Relaxed point defects in NbGaAl2 (I-4m2)

Each is one defect in a periodic cell, named by the atoms that it adds and removes. Nearby atoms may have rearranged, and its site needn't be the most stable one. Unless it was free, the lattice is the bulk crystal's, which may come from another functional.

One Nb vacancy (Al32Ga16Nb15), relaxed in r2SCAN:
63
Lattice="7.6192 7.6192 0 0 -7.6192 8.5989 15.2384 -15.2384 17.1978" pbc="T T T"
Al 1.8 1.8 0
Nb 3.81 3.81 0
Al 5.819 5.819 0
Ga 3.819 1.916 2.14
Al 5.714 3.822 2.135
Al 1.927 0 2.153
Al 3.81 -3.81 4.299
Nb 1.899 -1.898 4.284
Nb 5.721 -1.899 4.315
Nb 5.721 1.899 4.315
Nb 9.517 1.899 4.315
Al 7.619 3.814 4.292
Al 7.619 0 4.38
Al 7.619 -1.927 6.446
Ga 5.722 0 6.444
Ga 9.516 0 6.444
Al 3.798 -5.714 6.464
Ga 5.703 -3.819 6.459
Al 3.822 -1.906 6.464
Nb 3.801 -7.619 8.606
Nb 7.619 -7.619 8.599
Al 5.708 -5.708 8.599
Al 9.531 -5.708 8.599
Nb 7.619 -3.801 8.592
Nb 11.429 -3.81 8.599
Al 13.327 -1.911 8.599
Al 9.419 -1.8 8.599
Ga 11.419 -5.703 10.739
Al 9.525 -3.798 10.734
Al 13.333 -3.822 10.734
Ga 11.439 -1.916 10.739
Ga 7.619 -9.528 10.757
Al 5.716 -7.619 10.762
Al 9.522 -7.619 10.762
Ga 7.619 -5.71 10.757
Al 11.429 -11.429 12.898
Nb 9.517 -9.518 12.914
Al 11.425 -7.619 12.906
Nb 13.339 -5.721 12.883
Al 15.238 -3.814 12.89
Al 15.238 -9.522 15.035
Ga 13.33 -7.619 15.039
Ga 17.147 -7.619 15.039
Al 15.238 -5.716 15.035
Al 11.441 -13.333 15.063
Ga 9.535 -11.439 15.058
Ga 13.323 -11.419 15.058
Al 11.417 -9.525 15.063
Nb 11.438 -15.238 17.205
Al 13.439 -13.439 17.198
Nb 15.238 -11.438 17.191
Al 17.15 -9.531 17.198
Al 17.144 -11.441 19.333
Ga 19.038 -9.535 19.338
Ga 15.238 -17.136 19.353
Al 13.312 -15.238 19.35
Ga 15.238 -13.341 19.353
Al 15.238 -15.238 21.416
Nb 13.339 -17.137 21.482
Al 19.052 -15.238 21.505
Nb 17.137 -13.34 21.482
Al 15.238 -20.931 23.644
Ga 17.154 -19.038 23.657

One Ga vacancy (Al32Ga15Nb16), relaxed in r2SCAN:
63
Lattice="7.6192 7.6192 0 0 -7.6192 8.5989 15.2384 -15.2384 17.1978" pbc="T T T"
Al 3.82 -0.01 4.288
Al 7.619 -0.006 4.308
Nb 5.718 1.905 4.292
Ga 5.715 -3.815 6.444
Al 3.81 -1.905 6.449
Al 7.619 -1.919 6.441
Al 3.795 -5.714 6.457
Ga 5.72 0.001 6.454
Ga 9.519 0.001 6.454
Nb 7.619 -0.048 8.549
Nb 3.8 -7.613 8.598
Nb 7.619 -7.615 8.607
Al 5.708 -5.714 8.59
Nb 7.619 -3.813 8.607
Al 9.534 -1.915 8.611
Al 13.324 -1.895 8.611
Ga 3.81 -9.524 10.749
Al 5.713 -7.62 10.749
Al 9.525 -7.62 10.749
Ga 7.619 -5.714 10.749
Ga 11.449 -5.714 10.748
Al 13.417 -3.893 10.749
Al 9.525 -3.809 10.749
Ga 15.238 -1.925 10.749
Al 15.238 -3.881 12.795
Al 3.8 -11.419 12.887
Nb 5.72 -9.534 12.899
Nb 9.518 -9.534 12.899
Nb 13.34 -9.514 12.899
Al 11.419 -7.629 12.887
Nb 9.52 -5.714 12.891
Nb 13.286 -5.714 12.949
Nb 17.191 -5.714 12.949
Ga 9.523 -11.434 15.043
Al 11.429 -9.524 15.048
Al 15.238 -9.509 15.04
Ga 13.334 -7.614 15.043
Ga 17.143 -7.614 15.043
Al 15.238 -5.714 15.039
Al 11.443 -13.334 15.056
Ga 13.339 -11.429 15.053
Nb 15.238 -11.381 17.148
Nb 11.438 -15.233 17.197
Al 9.53 -13.334 17.189
Nb 11.438 -11.435 17.197
Nb 19.039 -11.435 17.197
Al 17.153 -9.514 17.21
Al 20.943 -9.534 17.21
Al 13.405 -13.334 17.301
Al 17.072 -13.334 17.301
Ga 11.429 -17.143 19.348
Ga 15.238 -17.123 19.348
Al 13.417 -15.155 19.348
Al 17.06 -15.155 19.348
Ga 19.028 -13.334 19.347
Al 17.06 -11.512 19.348
Al 20.952 -11.428 19.348
Al 15.238 -15.167 21.394
Al 11.439 -19.038 21.485
Al 15.238 -19.042 21.506
Nb 17.137 -17.134 21.498
Al 15.238 -20.953 23.656
Ga 17.138 -19.049 23.652

One Al vacancy (Al31Ga16Nb16), relaxed in r2SCAN:
63
Lattice="7.6192 7.6192 0 0 -7.6192 8.5989 15.2384 -15.2384 17.1978" pbc="T T T"
Nb 3.81 3.81 0
Ga 3.807 1.899 2.15
Al 5.719 3.804 2.152
Al 3.81 -3.81 4.299
Nb 1.93 -1.93 4.299
Nb 5.719 -1.9 4.299
Al 7.619 0 4.299
Nb 5.719 1.9 4.299
Nb 9.52 1.9 4.299
Ga 5.72 -3.812 6.449
Al 3.815 -1.9 6.447
Al 11.423 1.9 6.447
Al 7.619 -1.907 6.455
Ga 9.524 0 6.452
Nb 3.804 -7.619 8.6
Al 5.715 -5.722 8.557
Nb 7.619 -3.815 8.598
Nb 11.429 -3.81 8.599
Al 9.517 -1.904 8.64
Ga 3.807 -9.518 10.748
Al 5.713 -7.619 10.743
Al 9.526 -7.619 10.743
Ga 7.619 -5.714 10.746
Ga 11.432 -5.72 10.748
Ga 15.238 -1.905 10.746
Al 9.519 -3.815 10.751
Al 13.338 -3.804 10.751
Al 11.429 -11.429 12.898
Nb 9.52 -9.52 12.898
Nb 13.309 -9.549 12.898
Al 11.46 -7.619 12.885
Nb 13.309 -5.69 12.898
Nb 17.168 -5.69 12.898
Al 15.238 -3.841 12.911
Ga 9.518 -11.432 15.048
Ga 13.339 -11.426 15.048
Al 11.423 -9.519 15.046
Al 15.238 -9.473 14.979
Ga 13.355 -7.619 14.972
Ga 17.122 -7.619 14.972
Al 15.238 -5.765 14.979
Al 19.053 -5.719 15.046
Nb 11.434 -15.238 17.199
Nb 15.238 -15.238 17.212
Al 9.524 -13.341 17.156
Al 13.341 -13.334 17.239
Al 17.136 -13.334 17.239
Nb 15.238 -11.423 17.196
Al 13.334 -9.517 17.156
Al 17.143 -9.517 17.156
Al 20.96 -9.524 17.239
Nb 15.238 -7.619 17.183
Ga 11.432 -17.138 19.347
Al 17.139 -11.423 19.35
Ga 15.238 -17.122 19.423
Al 13.384 -15.238 19.417
Al 17.092 -15.238 19.417
Ga 15.238 -13.355 19.423
Al 15.238 -19.016 21.51
Al 19.016 -15.238 21.484
Ga 17.138 -19.045 23.647
Ga 20.953 -15.238 23.65
Al 15.238 -20.951 23.653
